Relaxed structures from a DFT study of iPrOH adsorbed on β-Si3N4(0001) with 6.0 OH and 6.0 NH per nm²

They can include metastable forms and reference structures, such as a clean host or a free molecule. Learned potentials proposed many of the starting structures, and made any amorphous part.

A slab (C3H44N60O10Si45), relaxed in r2SCAN+rVV10 with the first 60 atoms held:
162
Lattice="13.1581 0 0 -6.5791 11.3953 0 0 0 29" pbc="T T F"
H 10.907 0.976 5
H 6.859 1.361 5
H 1.971 1.461 5
H 4.328 4.775 5
H 0.28 5.159 5
H 8.55 5.26 5
H -2.251 8.573 5
H 6.859 8.957 5
H 1.971 9.058 5
H 4.546 1.866 5.36
H -0.657 2.727 5.36
H 9.268 3.005 5.359
H -2.033 5.664 5.36
H 5.922 6.525 5.36
H 2.689 6.803 5.359
H 4.546 9.463 5.36
H -0.657 10.323 5.36
H -3.89 10.602 5.359
N 8.772 0 6.197
Si 10.487 0.212 6.197
Si 7.731 1.379 6.197
Si 1.52 2.207 6.197
N -0.203 2.392 6.197
N 4.609 2.426 6.197
N 8.752 2.779 6.197
N 2.193 3.798 6.197
Si 3.908 4.011 6.197
Si 1.152 5.177 6.197
Si 8.099 6.006 6.197
N -1.97 6.225 6.197
N 6.376 6.191 6.197
N 2.173 6.577 6.197
N -4.386 7.597 6.197
Si -2.672 7.809 6.197
Si 7.731 8.975 6.197
Si 1.52 9.804 6.197
N -0.203 9.989 6.197
N 4.609 10.023 6.197
N -4.406 10.375 6.197
N 4.386 0 7.649
N 10.985 1.02 7.649
N 1.97 1.372 7.649
N 6.782 1.406 7.649
Si 5.059 1.591 7.649
Si -1.152 2.42 7.649
Si 9.251 3.586 7.649
N -2.193 3.799 7.649
N 4.406 4.818 7.649
N 0.203 5.205 7.649
N 8.549 5.171 7.649
Si -1.52 5.389 7.649
Si 5.427 6.218 7.649
Si 2.672 7.384 7.649
N 4.386 7.597 7.649
N -2.173 8.617 7.649
N 1.97 8.969 7.649
N 6.782 9.003 7.649
Si 5.059 9.188 7.649
Si -1.152 10.017 7.649
Si -3.908 11.183 7.649
N 8.771 0.001 9.125
Si 10.492 0.202 9.1
Si 7.74 1.394 9.101
Si 1.504 2.208 9.098
N -0.222 2.4 9.101
N 4.616 2.407 9.102
N 8.77 2.79 9.101
N 2.194 3.796 9.117
Si 3.915 3.994 9.096
Si 1.159 5.184 9.101
Si 8.084 6.006 9.098
N -1.96 6.213 9.102
N 6.358 6.193 9.098
N 2.188 6.585 9.098
N 8.766 7.595 9.11
Si -2.672 7.798 9.098
Si 7.74 8.987 9.096
Si 1.504 9.807 9.096
N -0.221 9.989 9.101
N 4.611 10.008 9.098
N -4.398 10.391 9.099
N 4.416 4.793 10.547
N 8.517 5.169 10.548
Si 2.678 7.403 10.548
N -2.203 8.612 10.542
N 1.962 8.974 10.543
N 6.796 9.033 10.545
N 10.998 0.998 10.553
N 1.938 1.376 10.55
N 6.801 1.429 10.554
Si 5.081 1.581 10.566
Si -1.167 2.416 10.564
Si 9.248 3.606 10.567
N 0.228 5.225 10.559
Si -1.496 5.405 10.576
Si 5.421 6.2 10.562
Si 5.079 9.186 10.558
Si -1.172 9.995 10.563
Si -3.915 11.2 10.564
N 4.383 0 10.661
N -2.189 3.81 10.668
N 4.394 7.596 10.658
N -0.152 9.998 11.932
Si 10.472 0.224 12.019
Si 7.726 1.351 12.026
Si 1.537 2.225 12.012
N -0.167 2.434 11.972
N 4.571 2.441 11.972
N 8.761 2.724 11.966
Si 3.895 4.014 12.01
Si 1.157 5.171 12.026
Si 8.122 6.014 12.015
N 6.41 6.208 11.972
N -1.999 6.288 11.951
N 2.205 6.544 11.981
Si -2.704 7.836 12.016
Si 7.724 8.959 12.012
Si 1.531 9.817 12.001
N 4.566 10.04 11.966
N -4.408 10.337 11.975
N 2.197 3.804 12.129
N 8.751 7.6 12.115
N 2.198 11.389 12.165
H 4.11 1.819 12.636
H 9.523 2.65 12.639
H -0.488 3.133 12.641
H 3.015 6.375 12.581
H 6.114 6.935 12.624
H 4.112 9.418 12.632
H -3.64 10.247 12.64
H -2.215 5.689 12.741
H -0.584 10.437 12.737
H 2.008 7.96 13.001
H 1.873 0.444 13.232
H 11.86 1.396 13.234
H 5.263 5.215 13.217
H 6.021 9.569 13.242
O 10.946 1.081 13.326
O 6.766 1.341 13.343
O 2.054 1.395 13.32
H 6.034 1.973 13.261
H 8.438 4.244 13.261
O 4.349 4.895 13.311
O 8.625 5.193 13.332
O -2.313 8.722 13.324
O 2.016 8.908 13.29
O 6.741 8.922 13.318
O 0.22 5.15 13.357
H -0.046 6.029 13.691
H -1.489 8.445 13.786
H 0.62 8.26 14.331
O -0.158 7.703 14.531
H -1.236 5.585 15.727
H -2.334 6.981 15.75
H 1.268 5.952 15.995
C -0.246 7.481 15.966
C -1.426 6.56 16.183
H 1.893 7.592 16.26
H -0.442 8.452 16.437
C 1.064 6.913 16.471
H -1.591 6.409 17.25
H 1.019 6.761 17.551

A slab (C3H44N60O10Si45), relaxed in r2SCAN+rVV10 with the first 60 atoms held:
162
Lattice="13.1581 0 0 -6.5791 11.3953 0 0 0 29" pbc="T T F"
H 10.907 0.976 5
H 6.859 1.361 5
H 1.971 1.461 5
H 4.328 4.775 5
H 0.28 5.159 5
H 8.55 5.26 5
H -2.251 8.573 5
H 6.859 8.957 5
H 1.971 9.058 5
H 4.546 1.866 5.36
H -0.657 2.727 5.36
H 9.268 3.005 5.359
H -2.033 5.664 5.36
H 5.922 6.525 5.36
H 2.689 6.803 5.359
H 4.546 9.463 5.36
H -0.657 10.323 5.36
H -3.89 10.602 5.359
N 8.772 0 6.197
Si 10.487 0.212 6.197
Si 7.731 1.379 6.197
Si 1.52 2.207 6.197
N -0.203 2.392 6.197
N 4.609 2.426 6.197
N 8.752 2.779 6.197
N 2.193 3.798 6.197
Si 3.908 4.011 6.197
Si 1.152 5.177 6.197
Si 8.099 6.006 6.197
N -1.97 6.225 6.197
N 6.376 6.191 6.197
N 2.173 6.577 6.197
N -4.386 7.597 6.197
Si -2.672 7.809 6.197
Si 7.731 8.975 6.197
Si 1.52 9.804 6.197
N -0.203 9.989 6.197
N 4.609 10.023 6.197
N -4.406 10.375 6.197
N 4.386 0 7.649
N 10.985 1.02 7.649
N 1.97 1.372 7.649
N 6.782 1.406 7.649
Si 5.059 1.591 7.649
Si -1.152 2.42 7.649
Si 9.251 3.586 7.649
N -2.193 3.799 7.649
N 4.406 4.818 7.649
N 0.203 5.205 7.649
N 8.549 5.171 7.649
Si -1.52 5.389 7.649
Si 5.427 6.218 7.649
Si 2.672 7.384 7.649
N 4.386 7.597 7.649
N -2.173 8.617 7.649
N 1.97 8.969 7.649
N 6.782 9.003 7.649
Si 5.059 9.188 7.649
Si -1.152 10.017 7.649
Si -3.908 11.183 7.649
N 8.771 0.001 9.125
Si 10.492 0.202 9.1
Si 7.74 1.394 9.101
Si 1.504 2.208 9.098
N -0.221 2.4 9.101
N 4.616 2.407 9.102
N 8.77 2.79 9.101
N 2.194 3.796 9.117
Si 3.915 3.994 9.096
Si 1.159 5.184 9.101
Si 8.084 6.006 9.098
N -1.96 6.213 9.102
N 6.358 6.194 9.098
N 2.188 6.585 9.098
N 8.767 7.595 9.11
Si -2.672 7.798 9.098
Si 7.74 8.987 9.096
Si 1.504 9.807 9.095
N -0.221 9.989 9.101
N 4.611 10.008 9.098
N -4.398 10.391 9.099
N 4.416 4.793 10.547
N 8.517 5.169 10.548
Si 2.678 7.402 10.548
N -2.203 8.612 10.543
N 1.962 8.974 10.541
N 6.796 9.033 10.545
N 10.998 0.998 10.552
N 1.938 1.376 10.551
N 6.801 1.428 10.554
Si 5.081 1.581 10.566
Si -1.167 2.416 10.564
Si 9.248 3.606 10.567
N 0.228 5.225 10.56
Si -1.496 5.405 10.576
Si 5.421 6.199 10.562
Si 5.079 9.186 10.558
Si -1.172 9.994 10.564
Si -3.915 11.2 10.564
N 4.383 -0.001 10.662
N -2.189 3.81 10.668
N 4.394 7.595 10.658
N -0.152 9.996 11.932
Si 10.473 0.225 12.019
Si 7.726 1.351 12.027
Si 1.537 2.226 12.013
N -0.168 2.434 11.973
N 4.571 2.44 11.972
N 8.761 2.724 11.966
Si 3.895 4.014 12.01
Si 1.156 5.171 12.029
Si 8.122 6.013 12.015
N 6.41 6.209 11.972
N -1.998 6.288 11.951
N 2.206 6.545 11.982
Si -2.704 7.835 12.018
Si 7.724 8.959 12.013
Si 1.532 9.818 11.998
N 4.567 10.041 11.966
N -4.408 10.337 11.976
N 2.197 3.805 12.128
N 8.751 7.599 12.116
N 2.198 11.389 12.165
H 4.11 1.819 12.636
H 9.523 2.65 12.639
H -0.487 3.134 12.641
H 3.018 6.37 12.579
H 6.114 6.935 12.624
H 4.114 9.419 12.633
H -3.64 10.247 12.641
H -2.208 5.688 12.742
H -0.584 10.431 12.74
H 2.021 7.957 12.992
H 1.873 0.445 13.232
H 11.859 1.398 13.236
H 5.264 5.214 13.216
H 6.022 9.57 13.241
O 10.945 1.081 13.326
O 6.766 1.339 13.344
O 2.055 1.396 13.32
H 6.034 1.971 13.263
H 8.435 4.242 13.258
O 4.349 4.896 13.31
O 8.623 5.19 13.331
O -2.308 8.719 13.326
O 2.015 8.905 13.286
O 6.741 8.922 13.318
O 0.219 5.144 13.359
H -0.039 6.015 13.718
H -1.494 8.428 13.797
H 0.602 8.245 14.243
O -0.152 7.689 14.528
H 1.284 6.006 15.997
C -0.135 7.635 15.981
H -0.985 6.996 16.234
H 2.011 7.616 16.164
H -1.28 9.455 16.168
H 0.477 9.684 16.241
C 1.157 6.992 16.445
C -0.346 9.028 16.536
H 1.161 6.883 17.53
H -0.384 9.005 17.627

A slab (C3H44N60O10Si45), relaxed in r2SCAN+rVV10 with the first 60 atoms held:
162
Lattice="13.1581 0 0 -6.5791 11.3953 0 0 0 29" pbc="T T F"
H 10.907 0.976 5
H 6.859 1.361 5
H 1.971 1.461 5
H 4.328 4.775 5
H 0.28 5.159 5
H 8.55 5.26 5
H -2.251 8.573 5
H 6.859 8.957 5
H 1.971 9.058 5
H 4.546 1.866 5.36
H -0.657 2.727 5.36
H 9.268 3.005 5.359
H -2.033 5.664 5.36
H 5.922 6.525 5.36
H 2.689 6.803 5.359
H 4.546 9.463 5.36
H -0.657 10.323 5.36
H -3.89 10.602 5.359
N 8.772 0 6.197
Si 10.487 0.212 6.197
Si 7.731 1.379 6.197
Si 1.52 2.207 6.197
N -0.203 2.392 6.197
N 4.609 2.426 6.197
N 8.752 2.779 6.197
N 2.193 3.798 6.197
Si 3.908 4.011 6.197
Si 1.152 5.177 6.197
Si 8.099 6.006 6.197
N -1.97 6.225 6.197
N 6.376 6.191 6.197
N 2.173 6.577 6.197
N -4.386 7.597 6.197
Si -2.672 7.809 6.197
Si 7.731 8.975 6.197
Si 1.52 9.804 6.197
N -0.203 9.989 6.197
N 4.609 10.023 6.197
N -4.406 10.375 6.197
N 4.386 0 7.649
N 10.985 1.02 7.649
N 1.97 1.372 7.649
N 6.782 1.406 7.649
Si 5.059 1.591 7.649
Si -1.152 2.42 7.649
Si 9.251 3.586 7.649
N -2.193 3.799 7.649
N 4.406 4.818 7.649
N 0.203 5.205 7.649
N 8.549 5.171 7.649
Si -1.52 5.389 7.649
Si 5.427 6.218 7.649
Si 2.672 7.384 7.649
N 4.386 7.597 7.649
N -2.173 8.617 7.649
N 1.97 8.969 7.649
N 6.782 9.003 7.649
Si 5.059 9.188 7.649
Si -1.152 10.017 7.649
Si -3.908 11.183 7.649
N 8.771 -0.001 9.12
Si 10.492 0.196 9.097
Si 7.738 1.39 9.099
Si 1.507 2.212 9.099
N -0.219 2.394 9.098
N 4.615 2.41 9.1
N 8.761 2.792 9.098
N 2.194 3.801 9.116
Si 3.915 3.997 9.099
Si 1.163 5.191 9.096
Si 8.083 6.008 9.099
N -1.968 6.207 9.095
N 6.357 6.196 9.101
N 2.187 6.593 9.102
N -4.386 7.598 9.123
Si -2.665 7.795 9.099
Si 7.739 8.988 9.1
Si 1.503 9.806 9.099
N -0.223 9.992 9.102
N 4.616 10.003 9.102
N -4.396 10.39 9.1
N 10.995 0.988 10.549
N 0.218 5.231 10.544
Si -1.502 5.373 10.549
N 4.383 0.001 10.644
N 1.944 1.384 10.555
N 6.799 1.43 10.553
Si 5.076 1.585 10.564
Si -1.168 2.4 10.556
Si 9.243 3.606 10.558
N 10.963 3.79 10.643
N 4.42 4.789 10.553
N 8.518 5.176 10.551
Si 5.414 6.203 10.566
Si 2.664 7.409 10.566
N -2.158 8.584 10.557
N 1.936 8.977 10.555
N 6.805 9.019 10.556
Si 5.084 9.183 10.567
Si -1.17 10.005 10.565
Si -3.917 11.206 10.563
N 4.386 7.597 10.665
N -2.031 6.209 11.949
Si 10.469 0.219 12.017
Si 7.734 1.367 12.019
Si 1.525 2.229 12.016
N -0.177 2.427 11.963
N 4.559 2.433 11.974
N 8.768 2.735 11.964
Si 3.887 4.012 12.018
Si 1.148 5.167 12.012
Si 8.116 6.017 12.021
N 6.413 6.223 11.971
N 2.175 6.542 11.973
Si -2.68 7.792 12.015
Si 7.745 8.967 12.024
Si 1.527 9.822 12.022
N -0.18 10.021 11.979
N 4.568 10.039 11.972
N -4.402 10.339 11.96
N 8.771 0.003 12.148
N 2.187 3.81 12.131
N -4.378 7.599 12.167
H 4.113 1.797 12.638
H 9.539 2.643 12.625
H -0.485 3.139 12.624
H -2.49 5.586 12.613
H 2.947 6.439 12.631
H 6.107 6.936 12.633
H 4.107 9.417 12.636
H -3.705 10.413 12.704
H -0.519 10.709 12.658
H -1.197 8.905 13.128
H 11.847 1.401 13.238
H 6.006 1.943 13.239
H 8.444 4.229 13.239
H 5.263 5.191 13.248
H -0.569 5.759 13.237
H 1.866 8.036 13.24
O 10.93 1.089 13.319
O 6.773 1.355 13.333
O 4.346 4.882 13.322
O 0.165 5.128 13.315
O 8.632 5.178 13.323
O -2.091 8.561 13.334
O 6.765 8.928 13.331
O 2.044 8.988 13.326
H 6.04 9.569 13.257
H 1.956 0.515 13.386
O 2.03 1.476 13.365
O -2.497 11.081 14.178
H -2.398 10.122 14.295
H 4.067 1.383 15.267
C 4.112 0.31 15.479
H 6.268 0.255 15.568
H 1.971 0.177 15.766
C -1.166 11.367 16.183
C -3.688 11.299 16.284
H -3.688 10.218 16.449
H -1.115 10.293 16.384
H 5.481 0.493 17.139
H 2.89 0.394 17.259
